Relaxed structures from a DFT study of the gas-phase oxidative addition RhCl(PF3)2 + CH3CH2I → Rh(C2H5)ClI(PF3)2

They can include metastable forms and fragments. Learned potentials proposed many of the starting structures.

A free molecule (2 C, 1 Cl, 6 F, 5 H, 1 I, 2 P and 1 Rh atoms, singlet), relaxed in ωB97X-D3(BJ):
18
pbc="F F F"
Rh 0.229 -0.683 1.093
C -1.209 0.577 0.308
H -1.258 1.365 1.069
H -2.095 -0.065 0.396
C -1.046 1.147 -1.085
H -1.009 0.379 -1.871
H -0.161 1.791 -1.192
H -1.926 1.779 -1.3
Cl -1.211 -2.388 1.757
F 2.276 0.857 -0.815
P 1.756 0.786 0.654
F 3.12 0.64 1.364
F 1.47 2.293 0.855
F 0.736 -3.328 -0.595
P 0.162 -1.901 -0.723
F 0.951 -1.441 -1.985
F -1.201 -2.187 -1.391
I 0.417 0.378 3.462

The reactants' complex (2 C, 1 Cl, 6 F, 5 H, 1 I, 2 P and 1 Rh atoms, singlet), relaxed in ωB97X-D3(BJ):
18
pbc="F F F"
Rh 0.81 0.402 -0.434
Cl -0.865 -0.54 -1.76
F 2.302 2.903 0.873
P 2.378 1.366 0.622
F 2.705 0.921 2.089
F 3.83 1.318 0.052
F 2.255 2.642 -2.217
P 1.124 1.561 -2.196
F -0.039 2.445 -2.712
F 1.49 0.828 -3.511
C -2.746 -1.372 1.187
H -2.687 -0.48 0.549
H -3.616 -1.966 0.861
H -2.911 -1.063 2.23
C -1.496 -2.216 1.041
H -1.489 -3.106 1.683
H -1.294 -2.495 0.001
I 0.248 -1.147 1.643
